Relaxed point defects in N7Ti8Al2 (R-3m)

Each is one defect in a periodic cell, named by the atoms that it adds and removes. Nearby atoms may have rearranged, and its site needn't be the most stable one. Unless it was free, the lattice is the bulk crystal's, which may come from another functional.

One Al vacancy (Al17N63Ti72), relaxed in r2SCAN:
152
Lattice="4.4757 7.7522 0 4.4757 -7.7522 0 -1.4919 -16.3658 -23.801" pbc="T T T"
Ti 2.985 -22.395 -22.561
Ti 1.492 -19.811 -22.561
Ti 4.477 -19.811 -22.561
Ti 0.001 -17.226 -22.561
Ti 2.984 -17.226 -22.561
Ti 5.969 -17.227 -22.56
Ti 1.492 -14.643 -22.562
Ti 4.477 -14.643 -22.561
Ti 2.984 -12.058 -22.561
N 2.983 -20.673 -21.35
N 1.491 -18.089 -21.35
N 4.475 -18.089 -21.349
N 0 -15.504 -21.349
N 2.983 -15.505 -21.349
N 5.967 -15.504 -21.349
N 1.491 -12.92 -21.349
N 4.476 -12.92 -21.349
N 2.984 -10.337 -21.349
Ti 2.982 -18.951 -20.151
Ti 2.983 -13.782 -20.154
Ti 5.967 -13.783 -20.15
Ti 4.474 -11.198 -20.15
Ti 1.49 -16.367 -20.149
Ti 4.474 -16.367 -20.149
Ti -0.002 -13.783 -20.149
Ti 1.49 -11.199 -20.149
Ti 2.982 -8.615 -20.15
N 2.983 -17.229 -18.899
N 1.49 -14.644 -18.901
N 4.475 -14.644 -18.901
N -0.002 -12.059 -18.899
N 2.983 -12.059 -18.901
N 5.968 -12.059 -18.899
N 1.491 -9.476 -18.9
N 4.475 -9.476 -18.899
N 2.983 -6.891 -18.899
Ti 2.983 -15.504 -17.658
Ti 1.492 -12.921 -17.658
Ti 4.475 -12.921 -17.658
Ti -0.001 -10.337 -17.653
Ti 2.983 -10.334 -17.652
Ti 5.966 -10.337 -17.652
Ti 1.494 -7.754 -17.652
Ti 4.472 -7.754 -17.652
Ti 2.983 -5.169 -17.652
N 4.473 -16.37 -16.43
N 2.981 -13.783 -16.438
N 5.968 -13.782 -16.43
N 1.487 -11.198 -16.43
N 4.476 -11.197 -16.43
N 7.457 -11.199 -16.424
N 2.982 -8.615 -16.422
N 5.965 -8.618 -16.431
N 4.471 -6.029 -16.431
Ti 2.98 -17.229 -15.292
Ti 1.489 -14.645 -15.312
Ti 4.471 -14.644 -15.313
Ti -0.004 -12.062 -15.292
Ti 2.981 -12.063 -15.313
Ti 5.963 -12.061 -15.293
Ti 1.492 -9.475 -15.292
Ti 4.468 -9.475 -15.291
Ti 2.98 -6.897 -15.291
Al 2.979 -15.5 -13.064
Al 1.494 -12.927 -13.064
Al 4.468 -12.925 -13.064
Al 2.982 -10.426 -13.072
Al 1.413 -7.709 -13.072
Al 4.547 -7.711 -13.071
Al 0.021 -10.324 -13.043
Al 5.942 -10.324 -13.044
Al 2.982 -5.197 -13.044
Al 4.457 -11.259 -10.75
Al 6.015 -8.563 -10.751
Al 1.43 -6.015 -10.75
Al 4.543 -6.014 -10.751
Al 2.988 -3.443 -10.751
Al 7.463 -6.027 -10.725
Al 5.99 -3.506 -10.748
Al 4.435 -0.812 -10.748
Ti 4.474 -9.47 -8.48
Ti 2.987 -6.895 -8.48
Ti 5.966 -6.892 -8.504
Ti 1.496 -4.304 -8.511
Ti 4.48 -4.304 -8.511
Ti 7.463 -4.298 -8.504
Ti 2.988 -1.72 -8.511
Ti 5.977 -1.717 -8.479
Ti 4.485 0.86 -8.504
N 2.986 -10.337 -7.365
N 1.493 -7.75 -7.365
N 4.48 -7.75 -7.366
N 0.001 -5.167 -7.37
N 2.986 -5.183 -7.383
N 5.971 -5.168 -7.37
N 1.481 -2.575 -7.383
N 4.492 -2.575 -7.382
N 2.986 0.003 -7.37
Ti 7.46 -6.029 -6.151
Ti 5.97 -3.446 -6.15
Ti 4.476 -0.859 -6.15
Ti 4.475 -11.198 -6.149
Ti 2.985 -8.613 -6.14
Ti 5.969 -8.612 -6.149
Ti 1.492 -6.03 -6.149
Ti 4.478 -6.029 -6.149
Ti 2.984 -3.445 -6.145
N 4.477 -9.475 -4.898
N 2.985 -6.89 -4.898
N 5.97 -6.889 -4.901
N 1.494 -4.306 -4.903
N 4.477 -4.306 -4.903
N 7.461 -4.308 -4.901
N 2.985 -1.722 -4.903
N 5.968 -1.723 -4.898
N 4.476 0.863 -4.901
Ti 4.48 -7.75 -3.65
Ti 2.985 -5.168 -3.656
Ti 5.966 -5.165 -3.652
Ti 1.492 -2.583 -3.656
Ti 4.478 -2.583 -3.655
Ti 2.986 -0.003 -3.652
Ti 4.481 2.587 -3.653
Ti 7.462 -2.586 -3.648
Ti 5.968 0.003 -3.648
N 4.476 -6.03 -2.452
N 2.984 -3.445 -2.454
N 5.968 -3.445 -2.452
N 1.492 -0.861 -2.452
N 4.476 -0.862 -2.452
N 7.46 -0.861 -2.452
N 2.984 1.723 -2.455
N 5.969 1.723 -2.452
N 4.476 4.308 -2.452
Ti 4.477 -4.308 -1.241
Ti 2.983 -1.722 -1.241
Ti 5.965 -1.724 -1.24
Ti 1.491 0.861 -1.238
Ti 4.475 0.861 -1.239
Ti 7.459 0.862 -1.239
Ti 2.983 3.446 -1.239
Ti 5.966 3.444 -1.243
Ti 4.476 6.029 -1.239
N 2.983 -5.168 0
N 1.492 -2.585 0
N 4.475 -2.584 0
N 0 0 -0.001
N 2.984 0 0
N 5.968 0 -0.001
N 1.492 2.584 0
N 4.476 2.584 0
N 2.984 5.168 -0.001
